Relaxed surfaces of Cu5Pd2Hg2 (Cmmm)

Miller indices refer to the conventional cell with roughly a = 2.9 Å, b = 30.6 Å, c = 3.0 Å. A slab's termination, or an adsorbate's site, needn't be the most stable one. Unless it was free, the lattice is the bulk crystal's, which may come from another functional.

A (010) slab (5 Cu, 2 Hg and 2 Pd atoms), relaxed in r2SCAN:
9
Lattice="2.9322 0 0 0 3.0011 0 0 0 26.5212" pbc="T T F"
Hg 0 0 7.129
Pd 1.466 1.501 9.107
Cu 0 0 10.647
Cu 1.466 1.501 11.935
Cu 0 0 13.261
Cu 1.466 1.501 14.587
Cu 0 0 15.874
Pd 1.466 1.501 17.414
Hg 0 0 19.393
